Relaxed structures from a DFT study of an O vacancy near the interface of amorphous Al2O3 on amorphous InGaZn4O7

They can include metastable forms and reference structures, such as a clean host or a free molecule. Learned potentials proposed many of the starting structures, and made any amorphous part.

A reaction's end (Al52Ga11H2In11O154Zn44, charge +2), relaxed in r2SCAN:
274
Lattice="11 0 0 0 11 0 0 0 25.5228" pbc="T T T"
Al 3.629 1.355 0.05
Zn 3.586 4.403 0.052
Zn 0.562 1.34 0.21
O 5.547 3.929 0.163
O 8.553 7.732 0.155
Al 10.683 4.577 0.372
Zn 2.233 6.981 0.41
Zn 10.506 7.894 0.437
Zn 5.095 8.629 0.395
Ga 6.644 0.488 0.526
O 7 9.716 0.584
In 7.549 5.797 0.658
O 3.215 8.847 0.797
Zn 8.615 2.298 1.412
O 2.996 5.598 1.442
O 6.017 7.185 1.43
O 3.969 1.876 1.705
O 10.422 1.558 1.826
O 6.88 1.36 2.125
O 7.769 3.979 2.058
O 0.892 7.597 2.087
In 7.753 8.436 2.121
O 10.855 4.468 2.161
In 5.717 3.194 2.27
Zn 4.465 6.514 2.385
Zn 1.367 5.684 2.59
O 8.716 6.594 2.56
Zn 2.38 8.894 2.633
Zn 10.701 10.887 2.76
O 9.553 9.345 2.95
O 1.678 10.684 3.025
Ga 3.069 0.957 3.051
Zn 0.335 2.76 3.175
O 4.873 4.868 3.313
Zn 10.492 7.663 3.505
In 8.956 4.808 3.631
O 3.813 7.91 3.624
O 6.972 9.589 3.646
O 2.165 2.417 3.819
O 4.403 10.98 3.844
Zn 6.316 0.629 3.864
O 5.502 2.515 4.378
Zn 5.294 8.951 4.427
O 1.967 5.458 4.452
Ga 8.664 10.009 4.6
O 10.202 3.354 4.715
In 3.446 3.831 4.659
O 10.302 0.16 4.773
Zn 5.761 5.732 4.809
O 0.952 8.394 4.834
O 9.973 6.316 5.037
Zn 2.623 7.292 5.066
Zn 1.082 10.351 5.068
O 7.694 0.443 5.349
O 7.585 5.004 5.272
O 6.366 7.369 5.537
Zn 4.294 0.474 5.73
In 0.387 4.815 5.737
O 8.923 8.648 5.83
Zn 9.436 1.573 5.891
Ga 8.142 6.854 5.895
O 4.659 4.662 6.089
O 2.425 0.189 6.199
In 6.46 3.237 6.171
O 5.134 9.743 6.209
O 1.833 3.558 6.647
In 10.784 7.954 6.559
O 3.261 7.729 6.831
Zn 6.689 10.798 6.91
O 5.412 1.453 7.033
Zn 1.516 1.635 6.993
O 8.205 2.459 7.146
Zn 5.305 8.099 7.175
O 0.591 6.152 7.421
Zn 2.776 9.584 7.444
O 10.709 1.458 7.588
O 0.783 9.372 7.627
O 8.729 6.846 7.726
Zn 4.69 5.115 7.966
O 6.251 4.028 8.219
Zn 2.337 6.811 8.227
Zn 4.236 1.183 8.543
Zn 9.7 2.854 8.517
Ga 1.978 3.834 8.494
O 5.606 6.771 8.51
O 6.856 9.732 8.501
Zn 0.032 10.824 8.616
Zn 6.979 2.308 8.76
Zn 7.307 5.62 8.81
O 2.577 2.124 8.878
Zn 10.25 5.701 8.886
O 3.866 10.303 8.915
O 3.116 5.125 9.11
In 8.388 8.488 9.087
O 8.796 4.466 9.336
O 0.408 3.985 9.416
O 9.546 10.097 9.76
O 5.659 1.403 9.938
O 2.436 7.716 9.885
O 8.573 2.021 10.065
Zn 5.755 10.285 10.074
O 10.44 7.082 10.246
O 1.19 10.979 10.222
Zn 5.534 7.326 10.348
O 7.534 7.109 10.405
In 2.872 9.638 10.669
Ga 8.599 0.36 10.834
In 2.129 1.728 10.937
Ga 1.081 7.273 11.002
Ga 8.401 3.656 11.054
Zn 3.487 5.124 11.135
O 4.807 8.908 11.241
O 6.6 3.884 11.349
Zn 0.38 4.395 11.35
Ga 5.389 2.481 11.386
Zn 10.876 10.025 11.389
O 3.695 3.203 11.541
O 7.137 10.532 11.472
Zn 8.981 6.874 11.684
O 3.337 0.323 11.928
O 9.567 4.871 11.863
O 4.918 6.196 11.893
O 1.697 5.774 12.015
O 1.193 8.78 12.056
O 9.816 0.381 12.215
O 0.739 2.675 12.187
O 9.328 8.504 12.725
Zn 6.348 5.226 12.772
O 8.41 2.514 12.928
Zn 4.761 7.907 12.914
Zn 7.711 9.477 12.934
O 5.58 1.579 13.123
Ga 10.2 1.972 13.14
Al 4.044 0.57 13.479
O 7.879 6.116 13.647
Zn 10.974 8.554 13.663
Zn 9.533 5.176 13.807
Al 1.932 6.067 13.862
Ga 7.227 1.647 13.995
H 5.751 4.254 14.001
O 3.105 7.445 13.969
Zn 1.603 2.638 14.118
Zn 4.369 3.386 14.085
O 6.373 8.401 14.108
O 0.221 6.63 14.223
O 2.651 4.464 14.26
O 0.24 1.209 14.417
O 10.473 3.676 14.388
O 4.198 9.995 14.375
O 3.303 1.775 14.455
O 7.229 10.776 14.562
O 1.208 9.57 14.834
Al 7.568 7.286 14.946
Al 2.836 8.901 14.962
H 4.168 6.393 15.136
Al 5.791 9.818 15.252
Al 0.331 10.95 15.558
O 7.775 1.872 15.813
O 4.226 5.812 15.915
O 9.064 7.727 15.862
Al 0.142 6.73 16.042
O 9.663 10.37 15.974
Al 8.104 0.162 16.111
Al 10.703 3.725 16.1
Al 2.763 4.46 16.121
O 1.797 6.063 16.1
O 4.713 3.454 16.217
O 6.63 6.485 16.173
O 1.434 3.222 16.25
O 5.349 0.217 16.538
O 10.137 5.384 16.596
O 3.15 8.398 16.62
Al 5.777 4.976 16.653
O 6.507 9.014 16.682
Al 9.698 8.917 17.004
O 0.882 0.498 17.058
Al 4.85 1.868 17.064
O 7.41 4.26 17.066
O 0.318 8.19 17.102
O 9.804 2.876 17.281
Al 3.321 6.538 17.38
Al 1.6 1.959 17.528
Al 7.939 2.569 17.549
Al 8.673 5.364 17.636
Al 6.423 7.496 17.745
O 7.699 0.049 17.826
O 3.301 1.565 17.895
O 3.044 4.748 17.875
Al 1.883 8.701 17.903
Al 6.037 10.286 18.012
O 6.155 2.388 18.201
O 5.123 6.235 18.205
O 7.8 6.638 18.518
O 2.48 7.264 18.699
O 9.446 9.443 18.679
O 1.1 2.934 18.91
O 2.25 10.099 18.856
O 5.714 8.738 18.951
O 8.752 1.938 19.148
Al 10.201 3.065 19.149
O 9.229 4.612 19.17
Al 8.927 0.167 19.294
Al 3.351 0.418 19.278
O 5.109 0.158 19.364
Al 2.516 4.189 19.467
Al 5.765 3.081 19.761
Al 5.21 5.905 20.023
O 3.952 3.108 20.075
O 6.491 4.686 20.059
O 1.149 5.294 20.066
O 0.73 8.444 20.095
Al 9.998 8.538 20.077
Al 8.188 5.642 20.2
O 10.668 0.27 20.262
Al 2.015 6.971 20.375
Al 1.193 10.178 20.438
O 9.305 7.036 20.468
O 3.585 5.592 20.59
Al 4.958 8.651 20.573
O 7.737 10.762 20.58
O 2.442 0.478 20.806
Al 6.112 0.35 20.958
O 10.563 3.021 20.962
O 3.25 8.362 21.011
O 5.841 7.168 21.107
O 5.894 2.079 21.185
Al 0.6 4.357 21.437
Al 10.748 1.423 21.704
O 9.559 9.205 21.669
O 5.272 9.963 21.672
Al 4.21 2.651 21.86
O 2.233 3.745 22.038
O 8.399 5.562 22.046
O 1.83 6.624 22.153
Al 9.041 7.312 22.208
Al 8.403 10.46 22.253
O 0.953 10.089 22.36
O 9.223 1.117 22.525
Al 3.305 5.343 22.511
Al 2.351 0.334 22.608
O 3.965 1.149 22.78
O 4.726 4.105 22.796
Al 2.965 8.08 22.784
O 6.819 0.321 22.97
O 1.067 1.628 22.966
O 10.811 4.798 22.975
O 7.62 7.984 22.959
O 4.222 6.843 23.124
Al 5.978 7.233 23.062
O 10.448 7.493 23.289
O 7.562 3.384 23.385
Al 8.975 4.574 23.355
Al 10.622 9.318 23.393
Al 5.054 10.549 23.413
Al 7.887 1.661 23.549
O 3.249 9.849 23.51
Al 0.828 6.347 23.684
Al 1.659 3.276 23.799
O 8.961 9.943 23.918
Al 6.052 4.233 23.984
O 2.294 5.091 24.087
O 5.75 8.86 24.101
O 6.551 5.899 24.173
O 1.942 7.859 24.249
Al 7.692 8.88 24.562
O 3.056 2.748 24.755
Al 2.123 9.575 25.04
O 5.05 0.405 25.094
O 0.42 3.171 25.134
O 9.08 4.721 25.135
O 0.301 9.539 25.101
O 8 1.468 25.271
O 0.343 6.14 25.443
O 2.181 0.331 25.514

A reaction's end (Al52Ga11H2In11O154Zn44, charge +2), relaxed in r2SCAN:
274
Lattice="11 0 0 0 11 0 0 0 25.5228" pbc="T T T"
O 2.2 0.321 0.024
Zn 3.597 4.397 0.05
Al 3.642 1.35 0.054
Zn 0.573 1.325 0.206
O 5.552 3.915 0.166
O 8.573 7.741 0.173
Al 10.707 4.572 0.363
Zn 2.271 6.964 0.373
Zn 10.531 7.898 0.421
Zn 5.11 8.633 0.386
Ga 6.659 0.496 0.527
O 7.02 9.725 0.588
In 7.569 5.808 0.657
O 3.227 8.836 0.789
Zn 8.62 2.317 1.41
O 3.001 5.598 1.443
O 6.024 7.192 1.439
O 3.974 1.879 1.711
O 10.424 1.563 1.824
O 6.882 1.367 2.131
O 7.766 3.994 2.062
O 0.876 7.608 2.097
In 7.75 8.445 2.13
O 10.861 4.471 2.154
In 5.716 3.201 2.268
Zn 4.463 6.528 2.383
Zn 1.361 5.701 2.576
O 8.72 6.606 2.585
Zn 2.366 8.899 2.604
Zn 10.666 10.898 2.763
Ga 3.055 0.965 3.042
O 9.534 9.351 2.981
O 1.661 10.688 3.022
Zn 0.325 2.774 3.171
O 4.863 4.876 3.312
Zn 10.474 7.662 3.513
In 8.935 4.818 3.646
O 3.789 7.92 3.623
O 6.952 9.597 3.654
O 2.153 2.422 3.817
Zn 6.302 0.646 3.872
O 4.382 10.998 3.861
O 5.496 2.528 4.383
Zn 5.256 8.987 4.411
O 1.944 5.469 4.452
In 3.429 3.843 4.648
Ga 8.637 10.009 4.624
O 10.182 3.366 4.71
O 10.274 0.169 4.784
Zn 5.746 5.742 4.8
O 0.917 8.411 4.864
Zn 1.071 10.372 5.026
O 9.937 6.334 5.076
Zn 2.591 7.309 5.061
O 7.56 5.013 5.288
O 7.663 0.439 5.377
O 6.342 7.376 5.544
Zn 4.246 0.49 5.747
In 0.365 4.823 5.735
Zn 9.399 1.569 5.909
Ga 8.112 6.856 5.932
O 8.882 8.662 5.88
O 4.635 4.678 6.086
O 2.374 0.181 6.215
In 6.432 3.254 6.181
O 5.09 9.755 6.208
In 10.749 7.983 6.585
O 1.793 3.549 6.65
O 3.221 7.724 6.84
Zn 6.636 10.811 6.927
O 5.37 1.473 7.048
Zn 1.473 1.626 7.03
Zn 5.255 8.087 7.128
O 8.171 2.476 7.154
O 0.536 6.152 7.427
Zn 2.748 9.592 7.456
O 10.66 1.422 7.603
O 8.632 6.856 7.79
O 0.785 9.286 7.76
Zn 4.649 5.14 7.957
O 6.206 4.058 8.238
Zn 2.24 6.822 8.218
Zn 9.679 2.842 8.535
Ga 1.951 3.84 8.493
O 5.566 6.821 8.538
O 6.737 9.779 8.547
Zn 4.219 1.211 8.578
Zn 10.96 10.781 8.628
Zn 6.949 2.341 8.774
O 2.55 2.135 8.894
Zn 7.253 5.619 8.883
Zn 10.21 5.681 8.895
O 3.802 10.34 8.933
O 3.079 5.138 9.107
In 8.173 8.467 9.14
O 8.767 4.45 9.347
O 0.38 3.951 9.417
O 9.436 10.049 9.743
O 2.643 7.699 9.896
O 5.634 1.459 9.987
O 8.522 2.021 10.066
Zn 4.764 7.448 10.131
O 1.094 0.018 10.239
O 10.64 7.016 10.232
Zn 5.695 10.342 10.154
O 7.596 6.982 10.538
In 2.786 9.749 10.695
Ga 8.553 0.362 10.833
In 2.056 1.761 10.946
Ga 1.254 7.245 11.024
Ga 8.385 3.635 11.088
Zn 3.467 5.065 11.206
Zn 0.377 4.419 11.348
O 4.717 9.006 11.283
Ga 5.382 2.561 11.424
O 6.591 3.976 11.394
Zn 10.76 9.956 11.364
O 7.1 10.557 11.524
O 3.665 3.196 11.585
Zn 9.24 6.94 11.638
O 9.563 4.871 11.846
O 4.839 6.292 11.766
O 3.314 0.397 11.935
O 1.73 5.741 12.035
Zn 6.697 5.89 12.014
O 1.223 8.814 11.974
O 9.806 0.423 12.168
O 0.701 2.702 12.207
O 9.435 8.631 12.605
O 8.351 2.512 12.923
Zn 4.719 7.926 12.934
Zn 7.745 9.473 12.945
Ga 10.151 1.983 13.142
O 5.5 1.727 13.227
Al 3.986 0.54 13.512
O 7.892 6.19 13.588
Zn 0.067 8.606 13.633
H 5.802 4.639 13.768
Zn 9.512 5.2 13.779
O 3.01 7.515 13.848
Al 1.928 6.084 13.933
H 5.234 5.093 13.984
Ga 7.198 1.669 14.053
Zn 1.537 2.641 14.141
O 0.132 6.666 14.091
O 6.407 8.403 14.088
Zn 4.222 3.218 14.173
O 2.66 4.424 14.224
O 0.166 1.211 14.425
O 10.414 3.68 14.38
O 4.237 9.967 14.366
O 3.147 1.623 14.54
O 7.244 10.785 14.557
O 1.259 9.599 14.838
Al 7.571 7.279 14.951
Al 2.87 8.864 14.966
Al 5.826 9.789 15.256
Al 0.364 10.966 15.568
O 7.853 1.854 15.824
O 9.13 7.717 15.822
O 5.146 3.219 15.926
O 1.678 6.087 15.867
Al 0.016 6.779 15.93
O 4.248 5.616 15.999
O 9.702 10.349 15.977
Al 8.151 0.145 16.104
Al 10.688 3.744 16.087
Al 2.673 4.624 16.099
O 1.426 3.28 16.229
O 6.675 6.447 16.183
O 5.402 0.151 16.538
Al 5.833 4.876 16.458
O 10.121 5.393 16.574
O 3.228 8.346 16.605
O 6.589 8.971 16.67
Al 4.956 1.818 17.021
Al 9.732 8.909 17.012
O 0.906 0.554 17.052
O 7.449 4.239 17.065
O 0.344 8.176 17.067
O 9.834 2.891 17.293
Al 3.579 6.507 17.435
Al 1.663 2.006 17.484
Al 7.981 2.557 17.557
Al 8.699 5.332 17.652
O 7.747 0.035 17.821
O 3.372 1.583 17.834
Al 6.488 7.467 17.768
O 3.011 4.72 17.867
Al 1.932 8.621 17.861
Al 6.105 10.258 18.012
O 6.193 2.375 18.209
O 5.167 6.334 18.332
O 7.869 6.627 18.528
O 2.525 7.194 18.659
O 9.474 9.417 18.687
O 2.281 10.058 18.792
O 1.144 2.909 18.908
O 5.831 8.752 18.978
O 8.796 1.917 19.147
Al 10.245 3.044 19.145
Al 3.376 0.394 19.205
O 9.264 4.588 19.187
O 5.134 0.145 19.334
Al 8.967 0.149 19.295
Al 2.521 4.162 19.459
Al 5.787 3.088 19.753
O 3.975 3.114 20.071
O 6.526 4.683 20.081
O 1.176 5.275 20.072
Al 5.25 5.907 20.088
O 0.771 8.417 20.072
Al 10.038 8.512 20.081
Al 8.229 5.625 20.211
O 10.7 0.247 20.252
Al 2.064 6.943 20.352
Al 1.233 10.154 20.389
O 9.353 7.011 20.49
O 3.614 5.589 20.619
Al 5.013 8.65 20.569
O 7.762 10.763 20.577
O 2.483 0.446 20.754
Al 6.129 0.35 20.921
O 10.601 3.001 20.96
O 3.297 8.348 20.989
O 5.916 2.074 21.173
O 5.882 7.177 21.151
Al 0.622 4.346 21.44
Al 10.777 1.401 21.693
O 9.579 9.196 21.666
O 5.301 9.972 21.665
Al 4.236 2.649 21.849
O 2.253 3.736 22.047
O 8.41 5.557 22.061
O 1.853 6.627 22.144
Al 9.06 7.303 22.22
Al 8.421 10.458 22.25
O 0.99 10.066 22.328
O 9.251 1.111 22.523
Al 3.325 5.34 22.516
Al 2.384 0.316 22.561
O 3.984 1.145 22.762
O 4.749 4.098 22.799
Al 2.986 8.078 22.764
O 6.846 0.318 22.983
O 1.101 1.602 22.951
O 10.829 4.794 22.974
O 7.649 7.973 22.986
O 4.238 6.843 23.14
Al 5.998 7.236 23.08
O 10.467 7.491 23.297
O 7.583 3.377 23.395
Al 8.995 4.565 23.36
Al 10.65 9.316 23.373
Al 5.082 10.56 23.402
O 3.273 9.851 23.5
Al 7.916 1.654 23.551
Al 0.848 6.345 23.673
Al 1.68 3.256 23.791
O 8.989 9.944 23.914
Al 6.07 4.225 23.99
O 2.312 5.089 24.089
O 5.772 8.868 24.102
O 6.561 5.893 24.195
O 1.96 7.863 24.235
Al 7.72 8.889 24.569
O 3.07 2.739 24.755
Al 2.145 9.578 25.025
O 5.066 0.409 25.094
O 0.434 3.158 25.123
O 9.099 4.722 25.14
O 0.324 9.547 25.086
O 8.023 1.47 25.278
O 0.369 6.138 25.44

A reaction's end (Al52Ga11H2In11O154Zn44, charge +2), relaxed in r2SCAN:
274
Lattice="11 0 0 0 11 0 0 0 25.5228" pbc="T T T"
O 2.19 0.316 0.001
Al 3.632 1.347 0.041
Zn 3.58 4.383 0.052
Zn 0.56 1.322 0.185
O 5.53 3.896 0.17
O 8.567 7.744 0.187
Zn 2.287 6.937 0.333
Al 10.69 4.575 0.355
Zn 10.528 7.894 0.432
Zn 5.101 8.637 0.384
Ga 6.651 0.495 0.523
O 7.009 9.724 0.592
In 7.561 5.814 0.656
O 3.216 8.826 0.782
Zn 8.616 2.317 1.405
O 2.998 5.595 1.443
O 6.018 7.195 1.444
O 3.964 1.873 1.701
O 10.42 1.561 1.818
O 6.879 1.366 2.128
O 7.758 3.995 2.058
O 0.863 7.604 2.103
In 7.743 8.449 2.135
O 10.849 4.471 2.15
In 5.708 3.197 2.263
Zn 4.459 6.524 2.382
Zn 1.354 5.704 2.562
O 8.713 6.611 2.602
Zn 2.355 8.886 2.59
Zn 10.66 10.896 2.754
Ga 3.053 0.96 3.032
O 9.529 9.352 2.992
O 1.66 10.684 3.01
Zn 0.328 2.771 3.158
O 4.861 4.873 3.314
Zn 10.464 7.656 3.506
In 8.933 4.81 3.638
O 3.786 7.919 3.62
O 6.953 9.597 3.669
O 2.154 2.417 3.814
Zn 6.309 0.644 3.866
O 4.383 10.993 3.85
O 5.498 2.523 4.378
O 1.944 5.468 4.442
Zn 5.245 8.993 4.401
Ga 8.643 10.009 4.634
O 10.185 3.363 4.704
In 3.429 3.841 4.651
O 10.281 0.167 4.785
Zn 5.755 5.731 4.8
O 0.925 8.413 4.855
Zn 1.083 10.376 5.005
O 9.933 6.34 5.082
Zn 2.594 7.303 5.057
O 7.567 4.999 5.29
O 7.672 0.448 5.376
O 6.357 7.366 5.542
Zn 4.252 0.496 5.731
In 0.368 4.82 5.72
Zn 9.415 1.571 5.909
Ga 8.127 6.85 5.925
O 8.886 8.67 5.908
O 4.644 4.667 6.091
O 2.382 0.172 6.204
In 6.444 3.241 6.179
O 5.082 9.746 6.208
O 1.798 3.547 6.633
In 10.768 7.989 6.572
O 3.233 7.71 6.837
Zn 6.633 10.809 6.911
O 5.379 1.469 7.025
Zn 1.492 1.62 7.027
Zn 5.263 8.066 7.113
O 8.202 2.488 7.164
O 0.545 6.15 7.407
Zn 2.784 9.591 7.436
O 10.679 1.401 7.602
O 8.632 6.837 7.796
O 0.819 9.257 7.774
Zn 4.666 5.14 7.961
O 6.226 4.05 8.237
Zn 2.231 6.838 8.222
Ga 1.979 3.843 8.472
O 5.591 6.82 8.544
O 6.761 9.793 8.537
Zn 4.253 1.21 8.57
Zn 9.724 2.827 8.552
Zn 10.984 10.759 8.617
Zn 7.01 2.345 8.782
Zn 7.292 5.593 8.843
O 2.573 2.13 8.851
Zn 10.242 5.659 8.866
O 3.827 10.337 8.926
O 3.083 5.155 9.093
In 8.18 8.474 9.109
O 0.409 3.944 9.409
O 8.804 4.442 9.386
O 9.481 10.014 9.774
O 2.661 7.705 9.907
O 5.69 1.446 9.956
O 8.59 2.004 10.089
Zn 4.743 7.452 10.115
Zn 5.714 10.335 10.15
O 1.124 0.032 10.224
O 10.715 6.991 10.194
O 7.619 6.981 10.534
In 2.812 9.752 10.69
Ga 8.597 0.342 10.853
In 2.095 1.779 10.916
Ga 8.448 3.618 11.131
Ga 1.295 7.239 11.056
Zn 3.45 5.053 11.226
Zn 0.388 4.439 11.338
O 4.738 8.997 11.283
Ga 5.416 2.552 11.389
O 6.642 3.956 11.365
Zn 10.838 10.009 11.372
O 3.701 3.187 11.467
Zn 9.301 6.954 11.532
O 7.142 10.511 11.499
Zn 6.65 5.855 11.835
O 4.815 6.288 11.766
O 3.35 0.406 11.891
O 9.572 4.942 11.889
O 1.211 8.815 11.986
O 1.741 5.739 12.075
O 9.809 0.364 12.244
O 0.72 2.713 12.16
O 9.368 8.456 12.732
O 8.443 2.522 12.894
Zn 4.729 7.912 12.946
Zn 7.746 9.451 12.947
O 5.604 1.663 13.124
Ga 10.237 1.989 13.15
Al 4.059 0.587 13.452
Zn 0.045 8.593 13.661
Zn 9.738 5.329 13.795
O 7.81 6.032 13.792
O 3.025 7.545 13.862
Ga 7.26 1.659 13.989
Al 2.035 6.064 14.024
Zn 1.659 2.691 14.137
H 7.281 5.261 14.105
O 6.391 8.393 14.08
Zn 4.486 3.364 14.165
O 2.781 4.428 14.227
O 0.215 6.671 14.19
H 5.961 4.328 14.328
O 4.238 10.014 14.334
O 0.298 1.238 14.396
O 3.313 1.758 14.428
O 10.489 3.7 14.378
O 7.247 10.768 14.544
O 1.252 9.616 14.807
Al 2.874 8.918 14.951
Al 7.514 7.391 15.083
Al 5.792 9.824 15.257
Al 0.386 10.988 15.548
O 7.84 1.852 15.778
O 1.783 5.999 15.938
O 9.066 7.785 15.851
O 9.724 10.382 15.941
O 4.286 5.723 16.03
Al 0.171 6.725 16.031
Al 8.161 0.15 16.075
Al 10.761 3.759 16.092
Al 2.904 4.483 16.147
O 1.495 3.255 16.245
O 4.714 3.303 16.198
Al 5.83 4.834 16.212
O 6.696 6.434 16.252
O 5.387 0.175 16.544
O 10.12 5.411 16.567
O 3.211 8.438 16.596
O 6.511 8.944 16.647
O 7.424 4.202 16.943
Al 9.754 8.94 16.993
O 0.908 0.529 17.056
Al 4.881 1.803 17.113
O 0.359 8.191 17.054
O 9.852 2.888 17.25
Al 1.638 1.989 17.519
Al 7.987 2.562 17.519
Al 3.537 6.486 17.469
Al 8.622 5.344 17.585
O 7.759 0.003 17.783
Al 6.438 7.469 17.816
Al 1.944 8.668 17.843
O 3.317 1.534 17.911
O 3.044 4.728 17.933
Al 6.107 10.27 18.005
O 6.212 2.353 18.207
O 5.067 6.501 18.446
O 7.823 6.605 18.546
O 2.441 7.21 18.638
O 9.502 9.425 18.678
O 2.244 10.055 18.843
O 1.114 2.918 18.922
O 5.927 8.809 19.027
O 8.807 1.903 19.097
Al 10.227 3.058 19.122
O 9.198 4.569 19.122
Al 8.975 0.145 19.282
O 5.12 0.156 19.331
Al 3.353 0.368 19.263
Al 2.517 4.171 19.501
Al 5.775 3.089 19.738
O 3.966 3.094 20.096
O 6.487 4.688 20.065
O 1.142 5.287 20.071
Al 5.211 5.913 20.112
O 0.747 8.413 20.138
Al 10.02 8.502 20.081
Al 8.201 5.621 20.177
O 10.688 0.253 20.272
Al 2.025 6.957 20.346
Al 1.204 10.147 20.431
O 9.345 6.994 20.478
O 3.579 5.57 20.639
Al 5.03 8.642 20.57
O 7.768 10.785 20.568
O 2.462 0.435 20.799
Al 6.129 0.347 20.905
O 10.553 3.022 20.954
O 3.308 8.334 20.98
O 5.928 2.074 21.167
O 5.871 7.168 21.182
Al 0.581 4.363 21.437
Al 10.757 1.424 21.691
O 9.544 9.186 21.661
O 5.298 9.977 21.66
Al 4.267 2.631 21.855
O 2.202 3.756 22.049
O 8.383 5.547 22.041
O 1.835 6.633 22.147
Al 9.039 7.295 22.207
Al 8.417 10.471 22.245
O 0.967 10.067 22.365
O 9.241 1.121 22.53
Al 3.294 5.334 22.518
Al 2.365 0.32 22.593
O 3.979 1.144 22.779
O 4.726 4.089 22.811
Al 2.977 8.072 22.755
O 6.84 0.317 22.985
O 1.079 1.611 22.957
O 10.798 4.807 22.977
O 7.64 7.946 23.01
Al 5.982 7.227 23.09
O 4.219 6.833 23.157
O 10.442 7.49 23.297
O 7.561 3.377 23.402
Al 8.966 4.572 23.353
Al 10.629 9.31 23.387
Al 5.075 10.556 23.396
O 3.267 9.844 23.498
Al 7.902 1.657 23.552
Al 0.821 6.351 23.667
Al 1.656 3.262 23.784
O 8.974 9.945 23.913
Al 6.049 4.218 23.999
O 2.292 5.092 24.099
O 5.763 8.867 24.102
O 6.541 5.884 24.211
O 1.94 7.867 24.228
Al 7.712 8.884 24.569
O 3.041 2.735 24.755
Al 2.13 9.568 25.02
O 5.059 0.404 25.094
O 0.411 3.159 25.12
O 9.081 4.727 25.137
O 0.306 9.543 25.102
O 8.016 1.469 25.279
O 0.358 6.14 25.442
